Relaxed surfaces of CdBe4Te5 (Cmc21)

Miller indices refer to the conventional cell with roughly a = 20.6 Å, b = 7.0 Å, c = 6.8 Å. A slab's termination, or an adsorbate's site, needn't be the most stable one. Unless it was free, the lattice is the bulk crystal's, which may come from another functional.

A (530) slab (40 Be, 10 Cd and 50 Te atoms), relaxed in r2SCAN+rVV10:
100
Lattice="6.7227 0 0 0 35.5877 0 0 0 23.1303" pbc="T T F"
Te 0.509 33.006 6.876
Te 4.313 24.016 7.074
Te 0.979 12.318 7.238
Te 4.295 2.365 7.431
Te 0.938 4.827 7.439
Te 3.867 9.461 7.366
Te 4.302 16.532 7.445
Te 0.933 18.871 7.45
Te 4.313 30.357 7.404
Te 0.957 26.21 7.626
Cd 6.523 9.915 7.809
Cd 3.085 32.771 7.775
Be 3.119 11.637 7.946
Be 6.499 24.182 7.917
Be 6.506 31.028 7.936
Be 6.546 2.837 8.004
Be 3.195 4.375 8.03
Be 3.192 18.505 8.043
Be 6.559 16.889 8.094
Be 3.249 25.86 8.076
Te 0.669 22.379 9.201
Te 4.341 13.209 9.285
Cd 0.061 34.286 9.321
Be 3.414 8.242 9.436
Be 0.085 13.114 9.357
Be 0.053 19.984 9.431
Cd 3.448 22.659 9.354
Te 0.963 1.372 9.479
Be 3.423 1.362 9.486
Be 0.092 5.815 9.516
Te 4.311 5.934 9.468
Be 3.45 15.497 9.49
Te 4.316 19.974 9.525
Te 0.964 8.1 9.571
Te 0.947 15.424 9.632
Be 0.102 27.366 9.59
Be 3.469 29.612 9.554
Te 0.948 29.695 9.584
Te 4.328 27.288 9.662
Te 4.021 34.551 9.69
Te 0.677 11.714 11.302
Te 4.321 2.532 11.441
Be 0.065 9.339 11.446
Be 0.054 2.418 11.503
Be 3.44 4.811 11.501
Te 4.342 9.198 11.48
Te 0.934 19.016 11.547
Te 4.306 30.853 11.539
Te 0.944 4.735 11.591
Cd 3.458 11.835 11.557
Te 4.296 16.571 11.584
Be 0.071 16.68 11.578
Be 3.432 18.908 11.552
Cd 0.097 23.753 11.573
Te 0.98 26.39 11.65
Be 0.079 30.776 11.629
Be 3.415 33.17 11.628
Be 3.426 26.248 11.684
Te 0.96 33.055 11.69
Te 4.038 23.873 11.828
Te 0.66 1.036 13.44
Te 4.31 5.893 13.546
Be 3.464 8.222 13.54
Te 0.967 8.3 13.468
Te 4.309 20.164 13.498
Be 0.108 5.976 13.576
Te 0.955 15.614 13.605
Be 0.089 20.091 13.64
Te 4.325 27.488 13.56
Be 3.454 29.773 13.614
Be 0.062 34.226 13.645
Be 3.414 15.603 13.699
Be 0.053 27.346 13.695
Te 0.949 29.654 13.663
Te 4.324 34.215 13.652
Cd 3.422 1.301 13.809
Cd 0.087 12.929 13.776
Te 0.979 22.379 13.845
Be 3.446 22.474 13.773
Te 4.03 13.209 13.929
Be 3.197 18.698 15.036
Be 6.61 9.728 15.054
Be 6.553 17.083 15.088
Be 6.557 31.213 15.101
Be 3.185 32.75 15.127
Be 3.144 4.56 15.194
Be 3.138 11.406 15.213
Be 6.48 23.951 15.184
Cd 3.162 25.673 15.321
Cd 6.447 2.817 15.356
Te 4.318 9.378 15.504
Te 0.952 5.231 15.726
Te 4.294 16.716 15.681
Te 0.941 19.056 15.685
Te 4.3 30.761 15.691
Te 0.934 33.223 15.7
Te 0.506 26.126 15.764
Te 4.341 23.27 15.892
Te 0.952 11.571 16.056
Te 3.87 2.582 16.255

A (100) slab (8 Be, 2 Cd and 10 Te atoms), relaxed in r2SCAN+rVV10 with the first 4 atoms held:
20
Lattice="6.7227 0 0 0 7.0659 0 0 0 22.9117" pbc="T T F"
Te 0.916 2.416 11.037
Te 4.277 4.65 11.037
Be 3.356 2.407 11.183
Be 6.718 4.659 11.183
Te 0.894 2.357 7.125
Te 4.255 4.709 7.125
Be 3.16 2.703 7.765
Be 6.521 4.363 7.765
Be 0.027 1.2 9.1
Be 3.388 5.866 9.1
Te 4.253 1.126 9.226
Te 0.892 5.94 9.226
Te 3.98 1.464 13.336
Te 0.619 5.602 13.336
Cd 0.064 1.313 13.49
Cd 3.425 5.753 13.49
Be 3.099 2.844 15.08
Be 6.46 4.222 15.08
Te 0.943 2.383 15.918
Te 4.305 4.683 15.918

A (110) slab (16 Be, 4 Cd and 20 Te atoms), relaxed in r2SCAN+rVV10 with the first 16 atoms held:
40
Lattice="6.7227 0 0 0 10.8872 0 0 0 26.8672" pbc="T T F"
Be 6.718 2.444 11.149
Te 4.277 2.578 11.094
Te 0.89 4.662 11.726
Be 3.381 4.768 11.658
Te 4.277 9.034 12.614
Be 6.718 9.174 12.575
Te 0.603 0.657 12.713
Cd 3.365 0.754 12.994
Te 4.252 5.403 13.884
Be 0.02 5.528 13.874
Be 3.381 7.652 14.404
Te 0.89 7.777 14.393
Cd 0.004 1.539 15.283
Te 3.964 1.635 15.564
Be 3.356 4.006 15.702
Te 0.916 4.146 15.663
Te 4.231 3.17 7.171
Te 0.89 5.596 7.684
Be 6.471 3.544 7.807
Be 3.151 5.027 8.173
Te 3.779 10.15 8.526
Be 3.428 1.67 8.968
Te 0.939 1.84 8.955
Cd 6.421 10.264 9.008
Be 0.039 6.122 9.917
Te 4.26 6.288 9.894
Be 3.374 8.572 10.365
Te 0.926 8.315 10.506
Te 4.257 8.561 16.526
Be 0.041 8.396 16.656
Te 0.915 10.632 17.246
Be 3.376 10.784 17.221
Te 4.295 4.865 17.812
Be 3.083 6.894 17.767
Be 0.067 4.776 17.874
Te 0.857 6.999 18.461
Be 6.411 1.079 18.807
Cd 3.093 2.751 19.194
Te 4.28 0.3 19.441
Te 0.443 3.147 19.677

A (510) slab (24 Be, 6 Cd and 30 Te atoms), relaxed in r2SCAN+rVV10:
60
Lattice="6.7227 0 0 0 20.4473 0 0 0 23.1108" pbc="T T F"
Te 0.916 2.43 6.929
Te 0.431 18.094 6.907
Te 0.901 6.361 7.473
Te 0.903 10.337 7.48
Te 0.9 14.249 7.48
Cd 2.971 18.384 7.742
Be 3.039 2.336 7.831
Be 3.148 6.339 8.019
Te 4.354 4.301 8.138
Be 3.124 14.235 8.136
Cd 0.159 0.093 8.249
Be 3.125 10.287 8.172
Be 0.12 4.235 8.366
Be 0.112 16.292 8.535
Te 4.065 0.329 8.611
Be 0.15 8.346 8.649
Te 4.329 8.291 8.736
Be 0.173 12.298 8.729
Te 4.329 12.276 8.727
Te 4.334 16.184 8.735
Te 0.669 3.911 10.753
Cd 3.449 4.186 10.853
Te 0.969 8.474 10.946
Te 0.939 16.436 10.889
Be 3.412 0.006 10.974
Be 3.431 16.359 11.031
Te 0.961 20.416 10.982
Be 3.41 8.426 11.066
Te 0.945 12.395 11.087
Be 3.433 12.398 11.071
Be 0.049 1.947 12.045
Be 0.072 18.422 12.04
Te 4.306 18.425 12.024
Be 0.051 10.367 12.137
Te 4.322 10.405 12.129
Be 0.069 14.461 12.08
Te 4.33 1.899 12.165
Te 4.3 14.384 12.221
Cd 0.087 6.187 12.258
Te 4.031 6.462 12.358
Te 0.968 2.082 14.375
Te 0.972 14.636 14.376
Te 0.968 18.544 14.384
Be 3.534 18.522 14.382
Be 3.511 2.027 14.461
Te 0.703 10.044 14.5
Be 3.474 14.528 14.575
Be 3.481 6.138 14.745
Be 6.487 0.086 14.939
Cd 3.521 10.28 14.862
Te 0.993 6.072 14.973
Be 6.485 16.586 14.974
Be 6.51 4.034 15.092
Be 6.401 8.037 15.28
Cd 6.332 12.436 15.369
Te 4.264 0.036 15.63
Te 4.262 4.012 15.638
Te 4.261 16.571 15.631
Te 4.277 7.943 16.182
Te 3.792 12.726 16.204

A (310) slab (24 Be, 6 Cd and 30 Te atoms), relaxed in r2SCAN+rVV10 with the first 24 atoms held:
60
Lattice="6.7227 0 0 0 14.7779 0 0 0 28.6707" pbc="T T F"
Te 4.277 7.076 11.523
Be 6.718 6.981 11.633
Te 0.89 13.205 12.114
Be 3.381 13.099 12.18
Te 4.252 10.857 12.734
Be 0.02 10.964 12.668
Be 3.356 2.304 13.215
Te 0.916 2.209 13.325
Te 4.252 0.064 13.704
Be 0.02 0.001 13.812
Te 0.603 6.095 13.836
Cd 3.365 6.308 14.043
Be 6.718 3.919 14.784
Te 4.277 3.812 14.882
Te 0.916 10.541 14.89
Be 3.356 10.434 14.988
Cd 0.004 8.044 15.73
Te 3.964 8.257 15.936
Be 3.381 14.352 15.96
Te 0.89 14.289 16.069
Te 4.277 12.143 16.447
Be 6.718 12.049 16.557
Te 0.89 3.495 17.038
Be 3.381 3.389 17.104
Te 0.872 8.196 7.144
Te 4.233 5.795 7.751
Be 3.116 7.888 7.825
Be 6.485 6.409 8.189
Te 0.855 11.982 8.201
Te 0.415 1.011 8.636
Te 4.279 9.763 8.792
Be 3.085 11.806 8.809
Be 0.11 9.78 8.862
Cd 2.96 1.125 9.521
Be 0.079 13.653 9.78
Te 4.296 13.512 9.925
Te 0.904 5.398 10.002
Be 3.36 5.412 10.005
Cd 0.012 2.795 10.718
Te 3.977 3.212 10.994
Te 0.891 9.228 11.149
Be 3.371 9.273 11.075
Be 0.015 1.253 17.592
Te 4.244 1.144 17.685
Be 3.384 7.469 18.199
Te 0.922 7.286 18.263
Te 4.255 5.159 18.594
Be 0.025 5.066 18.753
Te 0.665 11.187 18.752
Be 6.363 9.075 19.12
Cd 3.497 11.369 19.077
Te 0.927 0.821 19.845
Be 3.421 0.661 20.003
Te 4.236 8.831 20.005
Cd 6.286 13.236 20.244
Be 3.143 4.135 20.453
Be 6.49 2.601 20.905
Te 0.887 4.655 21.002
Te 3.741 13.29 21.105
Te 4.24 2.378 21.561

A (010) slab (24 Be, 6 Cd and 30 Te atoms), relaxed in r2SCAN+rVV10:
60
Lattice="6.7227 0 0 0 20.596 0 0 0 22.7444" pbc="T T F"
Te 4.248 7.916 6.961
Te 4.248 12.68 6.961
Te 3.8 0 7.189
Te 4.261 4.088 7.208
Te 4.261 16.508 7.208
Cd 6.425 0 7.727
Be 6.409 8.155 7.724
Be 6.409 12.441 7.724
Be 6.477 4.255 7.898
Te 0.718 10.298 7.914
Be 6.477 16.341 7.898
Cd 3.553 10.298 8.214
Be 3.48 2.111 8.413
Be 3.512 6.092 8.388
Be 3.512 14.504 8.388
Be 3.48 18.485 8.413
Te 0.99 2.318 8.498
Te 0.942 6.242 8.5
Te 0.942 14.354 8.5
Te 0.99 18.278 8.498
Te 4.334 2.27 10.71
Cd 0.098 10.298 10.694
Te 4.334 18.326 10.71
Be 0.06 2.164 10.778
Te 4.302 6.197 10.75
Te 4.302 14.399 10.75
Be 0.06 18.432 10.778
Be 0.068 6.101 10.852
Be 0.068 14.495 10.852
Te 4.041 10.298 10.991
Te 0.679 0 11.754
Be 3.43 4.197 11.892
Be 3.43 16.399 11.892
Te 0.94 4.101 11.994
Te 0.973 8.028 12.034
Be 3.422 8.134 11.966
Be 3.422 12.462 11.966
Te 0.973 12.568 12.034
Te 0.94 16.495 11.994
Cd 3.459 0 12.051
Te 4.304 4.056 14.244
Te 4.352 7.98 14.246
Te 4.352 12.616 14.246
Te 4.304 16.54 14.244
Be 0.119 8.187 14.331
Be 0.119 12.409 14.331
Be 0.15 4.206 14.357
Be 0.15 16.39 14.357
Cd 0.192 0 14.53
Te 4.079 0 14.83
Be 3.115 6.043 14.847
Be 3.115 14.553 14.847
Be 3.047 2.143 15.02
Cd 3.064 10.298 15.017
Be 3.047 18.453 15.02
Te 0.899 6.21 15.537
Te 0.899 14.386 15.537
Te 0.438 10.298 15.556
Te 0.887 2.382 15.783
Te 0.887 18.214 15.783
